Relaxed structures from a DFT study of these cases:
- bis(ethylcyclopentadienyl)ruthenium adsorbed on a full inhibitor layer of butylphosphonic acid (bound by BuPO3H2 + OH* → PC4H10O3* + H2O; 5.4 per nm²) on amorphous Al2O3 with 7.2 OH per nm²
- the reaction [C4H9O3P]H* + Ru(EtCp)2 → [C4H9O3P]Ru(EtCp)* + EtCpH (Ru(EtCp)2 = bis(ethylcyclopentadienyl)ruthenium) at a full inhibitor layer of butylphosphonic acid (bound by BuPO3H2 + OH* → PC4H10O3* + H2O; 5.4 per nm²) on amorphous Al2O3 with 7.2 OH per nm²
- the reaction O-H* + Ru(EtCp)2 → O-Ru(EtCp)* + EtCpH (Ru(EtCp)2 = bis(ethylcyclopentadienyl)ruthenium) at a full inhibitor layer of butylphosphonic acid (bound by BuPO3H2 + OH* → PC4H10O3* + H2O; 5.4 per nm²) on amorphous Al2O3 with 7.2 OH per nm²
- bis(ethylcyclopentadienyl)ruthenium adsorbed on a full inhibitor layer of butylphosphonic acid (bound by BuPO3H2 + OH* → PC4H10O3* + H2O; 5.4 per nm²), less one molecule per cell, on amorphous Al2O3 with 7.2 OH per nm²
- the reaction [C4H9O3P]H* + Ru(EtCp)2 → [C4H9O3P]Ru(EtCp)* + EtCpH (Ru(EtCp)2 = bis(ethylcyclopentadienyl)ruthenium) at a full inhibitor layer of butylphosphonic acid (bound by BuPO3H2 + OH* → PC4H10O3* + H2O; 5.4 per nm²), less one molecule per cell, on amorphous Al2O3 with 7.2 OH per nm²
- the reaction O-H* + Ru(EtCp)2 → O-Ru(EtCp)* + EtCpH (Ru(EtCp)2 = bis(ethylcyclopentadienyl)ruthenium) at a full inhibitor layer of butylphosphonic acid (bound by BuPO3H2 + OH* → PC4H10O3* + H2O; 5.4 per nm²), less one molecule per cell, on amorphous Al2O3 with 7.2 OH per nm²

They can include metastable forms and reference structures, such as a clean host or a free molecule. Learned potentials proposed many of the starting structures, and made any amorphous part.

A slab (Al36C38H86O73P6Ru), relaxed in r2SCAN+rVV10 with the first 52 atoms held:
240
Lattice="10.3634 0 0 -0.0736 10.699 0 0 0 35" pbc="T T F"
H 0.559 4.656 6
H 9.607 0.713 6.199
H 5.632 10.403 6.731
O 0.467 5.129 6.829
O 9.748 10.666 6.761
H 9.216 6.821 7.071
O 5.081 10.394 7.52
H 5.85 3.325 7.611
H 1.074 0.032 7.696
O 8.667 6.339 7.703
O 9.895 2.857 7.856
O 7.309 9.059 7.923
O 7.394 1.112 8.008
O 5.21 2.731 8.013
O 2.407 3.369 8.13
Al 9.449 4.684 8.081
Al 1.776 5.05 8.104
O 2.843 6.349 8.106
Al 8.641 10.293 8.097
O 1.708 0.529 8.281
Al 1.059 2.227 8.485
Al 5.694 1.061 8.626
O 7.882 4.029 8.639
O 9.609 8.793 8.656
Al 8.473 2.212 8.85
Al 5.698 9.097 8.78
Al 8.071 7.672 8.858
O 3.776 9.044 9.201
Al 3.864 3.176 9.336
O 0.419 4.942 9.326
O 9.387 0.712 9.424
Al 3.141 7.388 9.432
O 4.031 1.361 9.509
O 6.329 7.542 9.528
Al 2.936 10.63 9.5
O 5.972 10.427 9.972
Al 6.879 4.149 10.114
O 0.801 2.328 10.245
O 5.134 4.168 10.174
Al 10.305 8.272 10.16
O 1.593 7.613 10.329
O 9.011 7.104 10.36
O 7.605 2.534 10.503
O 2.728 4.054 10.619
Al 0.226 0.58 10.739
O 4.096 6.629 10.674
Al 0.954 4.024 10.781
O 1.936 10.629 10.955
O 7.274 5.504 11.122
Al 5.875 6.843 11.183
O 9.971 9.604 11.252
Al 4.009 4.947 11.604
Al 8.901 5.941 11.701
Al 5.878 10.211 11.691
O 10.037 4.532 11.93
Al 8.235 1.937 12.051
Al 1.992 7.283 12.101
O 6.257 8.472 12.153
O 9.889 1.356 12.254
O 4.416 0.151 12.352
O 7.18 0.533 12.509
O 4.608 3.432 12.631
O 2.461 5.627 12.596
O 5.236 5.893 12.646
Al 2.544 10.348 12.643
O 0.303 7.469 12.677
Al 10.083 9.163 12.909
Al 4.166 1.795 13.116
O 2.78 8.556 13.096
O 7.758 3.228 13.208
O 2.483 1.454 13.305
O 8.591 6.001 13.448
O 0.897 10.282 13.462
Al 6.067 3.524 13.715
Al 0.739 1.337 13.789
Al 9.451 4.38 13.828
Al 6.996 8.458 13.792
O 8.717 8.649 13.848
Al 6.892 0.733 14.273
O 5.545 1.859 14.281
O 10.298 2.816 14.348
Al 2.104 5.366 14.314
Al 4.993 6.098 14.345
Al 9.767 7.034 14.42
O 0.408 5.499 14.585
O 6.232 9.823 14.662
O 6.161 7.311 14.822
O 3.346 6.604 14.874
O 5.753 4.646 15.01
Al 2.614 8.268 15.048
O 8.332 1.005 15.128
O 2.772 3.965 15.127
O 0.82 8.13 15.13
O 3.519 9.924 15.291
Al 9.074 2.474 15.616
O 8.565 4.144 15.552
H 2.88 10.601 15.604
O 1.114 0.77 15.666
H 6.581 6.901 15.684
H 0.502 8.364 16.014
O 8.952 7.255 16.052
Al 5.169 9.785 16.055
H 8.91 10.417 16.194
H 8.951 4.608 16.367
P 3.074 3.794 16.629
O 3.182 2.253 16.836
O 6.913 6.115 16.82
P 0.305 0.719 16.946
O 6.627 2.709 16.854
Al 6.129 4.468 16.86
O 9.573 10.202 16.903
O 5.904 0.361 16.997
O 2.595 8.168 16.974
O 9.879 2.03 17.135
O 4.357 4.446 17.093
O 5.045 8.461 17.173
P 8.366 6.543 17.277
H 0.812 4.108 17.357
H 1.799 5.561 17.491
H 3.843 2.088 17.622
C 1.792 4.478 17.654
O 9.161 5.356 17.727
P 6.155 1.621 17.842
P 3.763 8.042 17.969
H 7.854 8.69 18.207
H 2.184 0.958 18.294
H 1.447 10.029 18.306
C 1.264 0.385 18.389
H 8.205 0.699 18.602
O 4.873 1.952 18.6
O 3.9 6.675 18.576
C 8.116 7.711 18.619
O 6.504 4.448 18.69
H 3.715 10.222 18.96
C 7.42 1.297 19.066
C 2.105 4.163 19.121
H 7.229 7.344 19.149
H 10.106 8.386 19.139
H 7.866 2.273 19.283
H 1.912 3.103 19.309
H 3.169 4.327 19.305
C 3.539 9.208 19.327
H 4.691 6.332 19.53
H 0.037 1.67 19.61
C 9.301 7.784 19.579
H 2.481 9.14 19.588
C 0.564 0.714 19.709
H 9.713 6.781 19.707
H 5.026 2.861 19.889
H 1.466 6.06 19.859
H 10.089 10.66 19.916
H 0.254 4.8 20.021
P 6.124 4.687 20.125
C 1.325 5.006 20.12
H 6.744 10.25 20.178
C 6.877 0.631 20.337
O 5.372 6.001 20.359
H 5.312 8.472 20.376
H 5.858 0.963 20.534
H 2.308 1.552 20.645
O 5.257 3.482 20.649
C 4.351 8.941 20.605
H 8.239 3.919 20.827
H 8.535 9.363 20.821
C 1.528 0.821 20.889
H 8.117 5.662 20.904
C 8.906 8.343 20.939
H 1.979 10.573 21.045
H 4.584 9.903 21.069
C 7.588 4.737 21.151
H 3.283 7.154 21.172
H 8.057 7.767 21.329
H 8.76 0.667 21.375
C 1.804 4.762 21.547
C 7.722 0.937 21.566
H 2.874 4.971 21.637
C 3.601 8.094 21.626
H 0.515 8.941 21.594
H 7.717 2.019 21.729
H 1.65 3.725 21.85
C 10.049 8.322 21.941
H 2.683 8.622 21.913
H 0.174 2.093 22.004
H 0.073 7.308 22.071
C 0.821 1.227 22.172
H 1.277 5.394 22.266
H 0.193 0.418 22.553
C 7.293 4.642 22.645
H 5.346 7.281 22.594
H 3.761 2.632 22.748
H 7.17 9.851 22.711
C 7.226 0.24 22.824
H 6.769 3.703 22.848
H 6.604 5.443 22.937
C 4.439 7.825 22.866
H 9.739 8.696 22.92
H 1.529 1.49 22.957
H 6.201 0.535 23.057
H 9.254 3.942 23.192
H 9.051 5.678 23.332
H 4.738 8.761 23.345
H 3.251 0.075 23.496
C 8.547 4.72 23.508
H 3.894 7.228 23.601
H 7.844 0.498 23.689
C 4.076 2.155 23.664
C 3.81 0.807 24.062
H 0.147 2.03 24.658
C 4.86 2.76 24.693
H 5.214 3.779 24.701
H 1.262 4.462 24.902
C 8.223 4.558 24.986
H 1.227 10.011 25.011
H 9.881 10.432 25.082
H 7.778 3.578 25.177
C 4.43 0.567 25.33
H 7.503 5.315 25.31
Ru 2.944 2.164 25.535
C 0.767 2.357 25.477
C 1.352 3.652 25.611
H 9.111 4.649 25.612
H 5.228 9.361 25.648
C 5.08 1.785 25.715
C 0.35 10.027 25.662
H 3.487 9.392 25.797
H 0.095 9.001 25.929
C 4.393 9.953 26.047
C 1.133 1.567 26.615
H 5.637 1.945 26.626
C 2.08 3.68 26.839
C 0.694 0.166 26.908
H 2.635 4.52 27.229
H 10.149 0.199 27.524
C 1.945 2.397 27.454
H 1.383 10.38 27.523
C 4.539 10.063 27.558
H 5.49 10.524 27.833
H 4.505 9.076 28.023
H 3.74 10.676 27.979
H 2.38 2.098 28.397

A slab (Al36C38H86O73P6Ru), relaxed in r2SCAN+rVV10 with the first 52 atoms held:
240
Lattice="10.3634 0 0 -0.0736 10.699 0 0 0 35" pbc="T T F"
H 0.559 4.656 6
H 9.607 0.713 6.199
H 5.632 10.403 6.731
O 0.467 5.129 6.829
O 9.748 10.666 6.761
H 9.216 6.821 7.071
O 5.081 10.394 7.52
H 5.85 3.325 7.611
H 1.074 0.032 7.696
O 8.667 6.339 7.703
O 9.895 2.857 7.856
O 7.309 9.059 7.923
O 7.394 1.112 8.008
O 5.21 2.731 8.013
O 2.407 3.369 8.13
Al 9.449 4.684 8.081
Al 1.776 5.05 8.104
O 2.843 6.349 8.106
Al 8.641 10.293 8.097
O 1.708 0.529 8.281
Al 1.059 2.227 8.485
Al 5.694 1.061 8.626
O 7.882 4.029 8.639
O 9.609 8.793 8.656
Al 8.473 2.212 8.85
Al 5.698 9.097 8.78
Al 8.071 7.672 8.858
O 3.776 9.044 9.201
Al 3.864 3.176 9.336
O 0.419 4.942 9.326
O 9.387 0.712 9.424
Al 3.141 7.388 9.432
O 4.031 1.361 9.509
O 6.329 7.542 9.528
Al 2.936 10.63 9.5
O 5.972 10.427 9.972
Al 6.879 4.149 10.114
O 0.801 2.328 10.245
O 5.134 4.168 10.174
Al 10.305 8.272 10.16
O 1.593 7.613 10.329
O 9.011 7.104 10.36
O 7.605 2.534 10.503
O 2.728 4.054 10.619
Al 0.226 0.58 10.739
O 4.096 6.629 10.674
Al 0.954 4.024 10.781
O 1.936 10.629 10.955
O 7.274 5.504 11.122
Al 5.875 6.843 11.183
O 9.971 9.604 11.252
Al 4.009 4.947 11.604
Al 8.901 5.942 11.7
Al 5.879 10.211 11.691
O 10.037 4.532 11.93
Al 8.235 1.937 12.051
Al 1.993 7.284 12.102
O 6.256 8.473 12.154
O 9.889 1.356 12.254
O 4.416 0.152 12.352
O 7.18 0.533 12.509
O 4.609 3.432 12.632
O 2.461 5.627 12.596
O 5.236 5.894 12.646
Al 2.545 10.348 12.643
O 0.304 7.47 12.678
Al 10.083 9.163 12.91
Al 4.167 1.796 13.116
O 2.78 8.557 13.096
O 7.757 3.228 13.208
O 2.483 1.454 13.305
O 8.591 6.001 13.448
O 0.897 10.283 13.462
Al 6.067 3.526 13.716
Al 0.74 1.337 13.788
Al 9.451 4.381 13.828
Al 6.997 8.46 13.792
O 8.718 8.65 13.849
Al 6.891 0.735 14.274
O 5.544 1.86 14.282
O 10.299 2.816 14.348
Al 2.104 5.367 14.313
Al 4.993 6.099 14.344
Al 9.767 7.034 14.42
O 0.408 5.499 14.585
O 6.232 9.824 14.663
O 6.16 7.313 14.822
O 3.345 6.605 14.875
O 5.753 4.648 15.01
O 8.33 1.007 15.13
O 2.768 3.965 15.127
O 0.82 8.131 15.132
Al 2.615 8.268 15.052
O 3.517 9.925 15.291
Al 9.074 2.476 15.615
O 8.566 4.145 15.55
H 2.877 10.601 15.604
O 1.116 0.769 15.666
H 6.58 6.905 15.683
H 0.501 8.365 16.015
O 8.954 7.254 16.053
Al 5.167 9.788 16.054
H 8.908 10.421 16.193
H 8.951 4.608 16.366
P 3.07 3.798 16.63
O 3.176 2.258 16.842
O 6.912 6.118 16.822
P 0.305 0.721 16.946
O 6.627 2.716 16.854
Al 6.125 4.474 16.861
O 9.571 10.205 16.902
O 5.896 0.37 16.993
O 2.598 8.169 16.976
O 9.881 2.032 17.133
O 4.353 4.45 17.092
O 5.047 8.468 17.176
P 8.365 6.543 17.278
H 0.81 4.114 17.363
H 1.798 5.568 17.492
H 3.838 2.094 17.626
C 1.791 4.484 17.656
O 9.158 5.355 17.729
P 6.152 1.627 17.839
P 3.766 8.044 17.973
H 7.853 8.69 18.206
H 2.186 0.947 18.297
H 1.431 10.026 18.317
C 1.259 0.386 18.392
H 8.208 0.712 18.596
O 4.872 1.96 18.601
O 3.907 6.679 18.58
C 8.119 7.713 18.618
O 6.497 4.454 18.693
H 3.721 10.224 18.965
C 7.415 1.296 19.063
C 2.109 4.171 19.122
H 10.11 8.395 19.125
H 7.236 7.346 19.154
H 7.849 2.273 19.298
H 1.921 3.11 19.31
H 3.173 4.338 19.302
C 3.539 9.21 19.331
H 4.696 6.328 19.548
H 0.039 1.69 19.598
C 9.31 7.791 19.571
H 2.48 9.147 19.587
C 0.557 0.731 19.707
H 9.726 6.79 19.699
H 5.035 2.856 19.898
H 1.463 6.065 19.859
H 10.075 10.685 19.918
H 0.259 4.798 20.031
P 6.127 4.685 20.13
C 1.33 5.011 20.123
H 6.752 10.227 20.148
C 6.865 0.607 20.319
O 5.366 5.993 20.374
H 5.303 8.468 20.393
H 5.837 0.921 20.502
H 2.303 1.565 20.643
C 4.342 8.94 20.615
O 5.274 3.472 20.66
H 8.249 3.929 20.832
H 8.537 9.366 20.811
C 1.518 0.841 20.889
H 8.121 5.672 20.879
C 8.921 8.352 20.932
C 7.597 4.75 21.145
H 4.574 9.9 21.082
H 1.962 10.591 21.054
H 3.266 7.155 21.172
H 8.083 7.768 21.332
H 8.73 0.672 21.392
C 1.818 4.776 21.548
C 7.681 0.915 21.567
H 2.886 4.993 21.633
C 3.58 8.095 21.629
H 0.524 8.987 21.568
H 7.646 1.994 21.744
H 1.674 3.738 21.857
C 10.073 8.353 21.923
H 2.661 8.624 21.906
H 0.161 2.127 21.984
H 0.119 7.347 22.051
C 0.805 1.261 22.165
H 1.288 5.407 22.266
H 0.173 0.458 22.551
C 7.315 4.682 22.644
H 5.317 7.287 22.62
H 3.827 2.626 22.718
H 7.146 9.801 22.672
C 7.175 0.186 22.803
H 6.86 3.715 22.879
H 6.574 5.442 22.916
C 4.402 7.824 22.88
H 9.766 8.722 22.905
H 6.139 0.455 23.017
H 1.51 1.531 22.95
H 9.332 4.154 23.183
H 8.987 5.869 23.289
H 4.688 8.759 23.369
H 3.192 0.113 23.524
C 8.567 4.877 23.492
H 3.849 7.219 23.602
H 7.767 0.444 23.685
C 4.106 2.159 23.651
C 3.775 0.835 24.079
H 0.162 2.252 24.597
C 4.905 2.754 24.673
H 5.305 3.755 24.662
H 1.392 4.634 24.781
C 8.276 4.725 24.979
H 1.073 10.19 25.048
H 9.828 0.015 25.102
H 7.928 3.713 25.204
H 7.494 5.421 25.294
C 4.368 0.601 25.36
C 0.792 2.572 25.412
Ru 2.954 2.274 25.504
C 1.436 3.842 25.514
H 9.162 4.913 25.586
C 5.068 1.797 25.723
H 5.06 9.359 25.74
C 0.197 10.278 25.695
H 3.322 9.493 25.884
H 10.245 9.278 25.993
C 4.259 10.009 26.117
C 1.105 1.802 26.578
H 5.621 1.956 26.636
C 2.15 3.872 26.75
C 0.588 0.438 26.914
H 2.742 4.694 27.122
C 1.947 2.617 27.403
H 10.047 0.543 27.526
H 1.249 10.628 27.546
C 4.409 10.167 27.624
H 5.385 10.579 27.885
H 3.721 0.144 28.016
H 4.312 9.204 28.128
H 2.353 2.329 28.361

A slab (Al36C38H86O73P6Ru), relaxed in r2SCAN+rVV10 with the first 52 atoms held:
240
Lattice="10.3634 0 0 -0.0736 10.699 0 0 0 35" pbc="T T F"
H 0.559 4.656 6
H 9.607 0.713 6.199
H 5.632 10.403 6.731
O 0.467 5.129 6.829
O 9.748 10.666 6.761
H 9.216 6.821 7.071
O 5.081 10.394 7.52
H 5.85 3.325 7.611
H 1.074 0.032 7.696
O 8.667 6.339 7.703
O 9.895 2.857 7.856
O 7.309 9.059 7.923
O 7.394 1.112 8.008
O 5.21 2.731 8.013
O 2.407 3.369 8.13
Al 9.449 4.684 8.081
Al 1.776 5.05 8.104
O 2.843 6.349 8.106
Al 8.641 10.293 8.097
O 1.708 0.529 8.281
Al 1.059 2.227 8.485
Al 5.694 1.061 8.626
O 7.882 4.029 8.639
O 9.609 8.793 8.656
Al 8.473 2.212 8.85
Al 5.698 9.097 8.78
Al 8.071 7.672 8.858
O 3.776 9.044 9.201
Al 3.864 3.176 9.336
O 0.419 4.942 9.326
O 9.387 0.712 9.424
Al 3.141 7.388 9.432
O 4.031 1.361 9.509
O 6.329 7.542 9.528
Al 2.936 10.63 9.5
O 5.972 10.427 9.972
Al 6.879 4.149 10.114
O 0.801 2.328 10.245
O 5.134 4.168 10.174
Al 10.305 8.272 10.16
O 1.593 7.613 10.329
O 9.011 7.104 10.36
O 7.605 2.534 10.503
O 2.728 4.054 10.619
Al 0.226 0.58 10.739
O 4.096 6.629 10.674
Al 0.954 4.024 10.781
O 1.936 10.629 10.955
O 7.274 5.504 11.122
Al 5.875 6.843 11.183
O 9.971 9.604 11.252
Al 4.009 4.947 11.604
Al 8.901 5.941 11.7
Al 5.879 10.211 11.691
O 10.038 4.532 11.93
Al 8.235 1.937 12.05
Al 1.993 7.284 12.102
O 6.258 8.473 12.154
O 9.889 1.356 12.253
O 4.417 0.151 12.353
O 7.18 0.533 12.509
O 4.609 3.432 12.631
O 2.461 5.627 12.596
O 5.236 5.893 12.646
Al 2.544 10.347 12.643
O 0.304 7.47 12.679
Al 10.083 9.164 12.91
Al 4.167 1.796 13.116
O 2.781 8.557 13.097
O 7.758 3.228 13.207
O 2.483 1.453 13.305
O 8.592 6.002 13.448
O 0.897 10.282 13.462
Al 6.067 3.525 13.715
Al 0.74 1.337 13.787
Al 9.451 4.381 13.827
Al 6.996 8.46 13.793
O 8.717 8.65 13.849
Al 6.892 0.733 14.274
O 5.545 1.86 14.281
O 10.299 2.816 14.347
Al 2.104 5.367 14.313
Al 4.993 6.098 14.344
Al 9.768 7.034 14.419
O 0.408 5.499 14.585
O 6.232 9.824 14.665
O 6.16 7.313 14.823
O 3.346 6.604 14.875
O 5.755 4.647 15.009
O 8.332 1.006 15.129
O 2.77 3.965 15.126
O 0.822 8.13 15.134
Al 2.616 8.267 15.054
O 3.519 9.923 15.294
Al 9.074 2.475 15.614
O 8.565 4.144 15.55
H 2.879 10.601 15.604
O 1.118 0.771 15.664
H 6.58 6.904 15.685
H 0.502 8.363 16.017
O 8.954 7.252 16.052
Al 5.169 9.787 16.058
H 8.912 10.418 16.192
H 8.951 4.607 16.366
P 3.073 3.798 16.628
O 3.182 2.258 16.839
O 6.912 6.117 16.822
P 0.308 0.721 16.944
O 6.626 2.714 16.855
Al 6.126 4.472 16.859
O 9.576 10.204 16.9
O 5.898 0.368 16.998
O 2.6 8.166 16.98
O 9.881 2.031 17.131
O 4.355 4.453 17.09
O 5.048 8.467 17.181
P 8.366 6.541 17.276
H 0.813 4.11 17.365
H 1.798 5.566 17.49
H 3.841 2.095 17.626
C 1.794 4.483 17.655
O 9.158 5.352 17.727
P 6.152 1.627 17.842
P 3.768 8.044 17.978
H 7.851 8.686 18.208
H 2.187 0.956 18.293
H 1.441 10.031 18.315
C 1.263 0.389 18.39
H 8.208 0.712 18.599
O 4.872 1.96 18.604
O 3.911 6.679 18.587
C 8.124 7.71 18.618
O 6.498 4.45 18.692
H 3.721 10.225 18.971
C 7.415 1.297 19.066
C 2.117 4.172 19.121
H 10.113 8.406 19.113
H 7.246 7.339 19.16
H 7.851 2.273 19.3
H 1.937 3.109 19.308
H 3.18 4.348 19.298
C 3.541 9.21 19.337
H 0.032 1.688 19.589
H 4.706 6.331 19.551
C 9.322 7.792 19.562
H 2.481 9.146 19.595
C 0.558 0.734 19.702
H 9.748 6.793 19.679
H 5.035 2.858 19.901
H 1.458 6.06 19.862
H 10.081 10.682 19.914
H 0.264 4.784 20.034
P 6.133 4.683 20.13
C 1.333 5.004 20.124
H 6.742 10.229 20.145
C 6.868 0.608 20.323
O 5.381 5.996 20.375
H 5.307 8.468 20.395
H 5.845 0.931 20.518
H 2.298 1.583 20.636
C 4.347 8.94 20.619
O 5.273 3.476 20.661
H 8.236 3.89 20.839
H 8.156 5.636 20.84
H 8.532 9.346 20.815
C 1.515 0.858 20.886
C 8.938 8.34 20.929
C 7.609 4.736 21.136
H 4.582 9.901 21.085
H 1.963 10.612 21.06
H 3.267 7.159 21.177
H 8.116 7.737 21.336
H 8.747 0.653 21.368
C 1.826 4.769 21.547
H 0.532 9.015 21.547
C 7.702 0.894 21.565
H 2.889 5.011 21.635
C 3.587 8.096 21.636
H 7.673 1.971 21.762
H 1.706 3.727 21.847
C 10.1 8.36 21.907
H 2.671 8.628 21.918
H 0.137 2.139 21.959
H 0.171 7.363 22.022
C 0.797 1.288 22.156
H 1.282 5.383 22.27
H 0.181 0.481 22.559
C 7.341 4.717 22.639
H 5.328 7.284 22.613
H 7.157 9.761 22.635
H 3.922 2.612 22.732
C 7.218 0.144 22.796
H 1.499 1.586 22.933
H 6.84 3.78 22.901
H 6.645 5.521 22.9
C 4.414 7.816 22.882
H 9.796 8.715 22.895
H 6.197 0.429 23.054
H 9.319 4.069 23.195
H 9.106 5.809 23.199
H 3.126 0.098 23.369
H 4.699 8.746 23.382
C 8.614 4.866 23.464
C 4.156 2.073 23.639
H 3.864 7.201 23.598
H 7.847 0.361 23.664
C 3.74 0.747 23.976
H 0.149 2.074 24.658
C 4.962 2.559 24.715
H 1.38 4.465 24.729
H 5.415 3.538 24.777
C 8.334 4.83 24.96
H 7.629 5.617 25.242
H 1.163 10.007 25.176
H 9.843 10.535 25.204
C 4.289 0.42 25.254
H 7.895 3.871 25.25
C 0.799 2.424 25.446
Ru 2.969 2.136 25.472
C 1.446 3.697 25.485
H 9.244 4.963 25.547
C 5.048 1.543 25.722
C 0.284 10.12 25.815
H 4.085 10.185 25.782
H 7.819 1.611 26.023
H -0.034 9.132 26.15
H 7.234 0.002 26.448
C 1.16 1.686 26.618
C 2.206 3.763 26.694
C 7.271 1.043 26.778
C 0.673 0.324 27.002
C 5.86 1.603 26.976
H 2.816 4.593 27.016
H 5.919 2.64 27.319
C 2.03 2.526 27.39
H 10.136 0.432 27.62
H 1.351 10.551 27.641
H 7.84 1.087 27.709
H 5.351 1.041 27.764
H 2.484 2.258 28.333

A slab (Al36C24H68O73P6), relaxed in r2SCAN+rVV10 with the first 52 atoms held:
207
Lattice="10.3634 0 0 -0.0736 10.699 0 0 0 32.5" pbc="T T F"
H 0.559 4.656 6
H 9.607 0.713 6.199
H 5.632 10.403 6.731
O 0.467 5.129 6.829
O 9.748 10.666 6.761
H 9.216 6.821 7.071
O 5.081 10.394 7.52
H 5.85 3.325 7.611
H 1.074 0.032 7.696
O 8.667 6.339 7.703
O 9.895 2.857 7.856
O 7.309 9.059 7.923
O 7.394 1.112 8.008
O 5.21 2.731 8.013
O 2.407 3.369 8.13
Al 9.449 4.684 8.081
Al 1.776 5.05 8.104
O 2.843 6.349 8.106
Al 8.641 10.293 8.097
O 1.708 0.529 8.281
Al 1.059 2.227 8.485
Al 5.694 1.061 8.626
O 7.882 4.029 8.639
O 9.609 8.793 8.656
Al 8.473 2.212 8.85
Al 5.698 9.097 8.78
Al 8.071 7.672 8.858
O 3.776 9.044 9.201
Al 3.864 3.176 9.336
O 0.419 4.942 9.326
O 9.387 0.712 9.424
Al 3.141 7.388 9.432
O 4.031 1.361 9.509
O 6.329 7.542 9.528
Al 2.936 10.63 9.5
O 5.972 10.427 9.972
Al 6.879 4.149 10.114
O 0.801 2.328 10.245
O 5.134 4.168 10.174
Al 10.305 8.272 10.16
O 1.593 7.613 10.329
O 9.011 7.104 10.36
O 7.605 2.534 10.503
O 2.728 4.054 10.619
Al 0.226 0.58 10.739
O 4.096 6.629 10.674
Al 0.954 4.024 10.781
O 1.936 10.629 10.955
O 7.274 5.504 11.122
Al 5.875 6.843 11.183
O 9.971 9.604 11.252
Al 4.009 4.947 11.604
Al 8.9 5.944 11.7
Al 5.887 10.203 11.696
O 10.035 4.524 11.92
Al 8.241 1.917 12.027
Al 1.988 7.265 12.099
O 6.271 8.475 12.191
O 4.412 0.14 12.339
O 9.899 1.357 12.261
O 7.212 0.503 12.514
O 4.577 3.426 12.596
O 2.476 5.62 12.605
O 5.228 5.925 12.646
Al 2.535 10.344 12.642
O 0.303 7.46 12.678
Al 10.074 9.14 12.919
Al 4.152 1.791 13.084
O 7.728 3.196 13.134
O 2.777 8.549 13.087
O 2.47 1.451 13.287
O 8.609 5.991 13.443
O 0.886 10.27 13.479
Al 6.051 3.514 13.65
Al 0.737 1.338 13.797
Al 9.479 4.365 13.786
Al 7.005 8.483 13.841
O 8.734 8.632 13.92
O 5.529 1.854 14.236
Al 6.917 0.786 14.267
Al 2.156 5.349 14.33
O 10.298 2.816 14.379
Al 5.064 6.058 14.371
Al 9.781 6.973 14.47
O 0.453 5.458 14.551
O 6.246 9.872 14.691
O 5.866 4.631 14.928
O 3.393 6.606 14.888
O 6.207 7.309 14.9
Al 2.638 8.274 14.99
O 8.272 1.117 15.234
O 2.827 3.948 15.169
O 0.845 8.078 15.154
O 3.477 9.992 15.23
O 8.514 4.178 15.431
H 7.589 4.502 15.389
H 2.779 10.628 15.529
O 1.181 0.788 15.672
Al 9.095 2.564 15.687
H 6.644 6.915 15.704
H 0.543 8.34 16.035
Al 5.114 10.037 16.012
O 8.994 6.996 16.111
H 8.905 10.547 16.17
P 3.113 3.787 16.672
O 5.768 0.745 16.826
O 9.59 10.248 16.837
P 0.35 0.733 16.944
O 3.18 2.251 16.937
O 2.648 8.277 16.948
O 6.955 5.925 17.038
O 9.949 2.056 17.146
O 4.434 4.387 17.099
O 5.085 8.773 17.222
H 0.866 4.102 17.419
H 1.799 5.587 17.447
P 8.438 6.395 17.421
O 6.78 2.894 17.63
H 3.778 2.074 17.746
C 1.843 4.516 17.675
Al 6.077 4.536 17.673
P 3.818 8.216 17.914
H 7.789 8.63 17.874
P 6.097 1.578 18.088
O 9.188 5.318 18.101
H 2.279 0.722 18.273
O 4.021 6.722 18.269
C 1.259 0.377 18.424
H 8.137 0.453 18.538
C 8.151 7.812 18.5
H 1.209 9.989 18.52
O 4.807 1.842 18.848
H 10.305 7.934 18.772
H 4.708 6.403 18.897
C 7.211 0.609 19.098
C 2.178 4.302 19.156
H 7.336 7.541 19.18
H 6.647 10.33 19.165
O 5.814 5.026 19.35
C 9.389 8.225 19.305
H 3.615 10.166 19.264
H 2.282 3.231 19.36
H 3.152 4.742 19.373
C 3.555 9.09 19.448
H 9.416 9.314 19.383
H 0.408 2.076 19.46
C 0.658 1.034 19.671
H 2.527 8.86 19.747
H 0.942 5.925 19.76
H 10.081 0.541 19.92
H 0.197 4.38 19.999
C 1.152 4.906 20.1
H 4.865 2.803 20.202
H 5.525 8.994 20.345
H 8.221 1.959 20.442
C 7.469 1.166 20.504
H 2.491 1.584 20.626
H 9.405 6.535 20.617
H 4.549 7.558 20.612
C 4.509 8.646 20.562
C 9.407 7.624 20.705
C 1.615 0.966 20.851
H 6.56 1.627 20.897
P 5.624 4.76 20.887
O 4.939 3.339 21.032
H 7.879 3.948 20.989
H 1.914 10.646 20.967
H 1.172 7.714 21.099
H 8.478 7.902 21.215
H 8.818 10.39 21.2
H 4.186 0.54 21.392
H 7.709 5.636 21.422
C 7.926 0.103 21.501
C 1.645 4.918 21.539
C 0.237 8.079 21.529
H 7.155 9.958 21.471
C 7.273 4.645 21.573
O 4.843 5.813 21.56
H 0.291 9.17 21.577
H 2.506 5.578 21.657
H 1.979 3.926 21.851
C 4.074 9.126 21.946
H 0.407 2.332 22.021
H 3.004 8.92 22.06
C 0.983 1.415 22.158
H 0.859 5.238 22.226
C 4.37 10.592 22.23
H 5.503 0.034 22.427
H 0.309 0.651 22.547
H 0.192 7.704 22.554
H 4.572 8.494 22.686
C 8.022 0.641 22.922
H 1.741 1.612 22.918
H 8.669 1.517 22.969
H 3.9 0.254 23.105
H 9.36 3.761 23.074
C 7.277 4.296 23.059
H 6.873 3.288 23.201
H 7.043 0.942 23.3
H 6.603 4.976 23.59
H 9.043 5.41 23.556
H 8.351 10.588 23.604
C 8.673 4.382 23.661
C 8.716 3.96 25.122
H 8.381 2.926 25.238
H 9.725 4.033 25.531
H 8.06 4.588 25.73
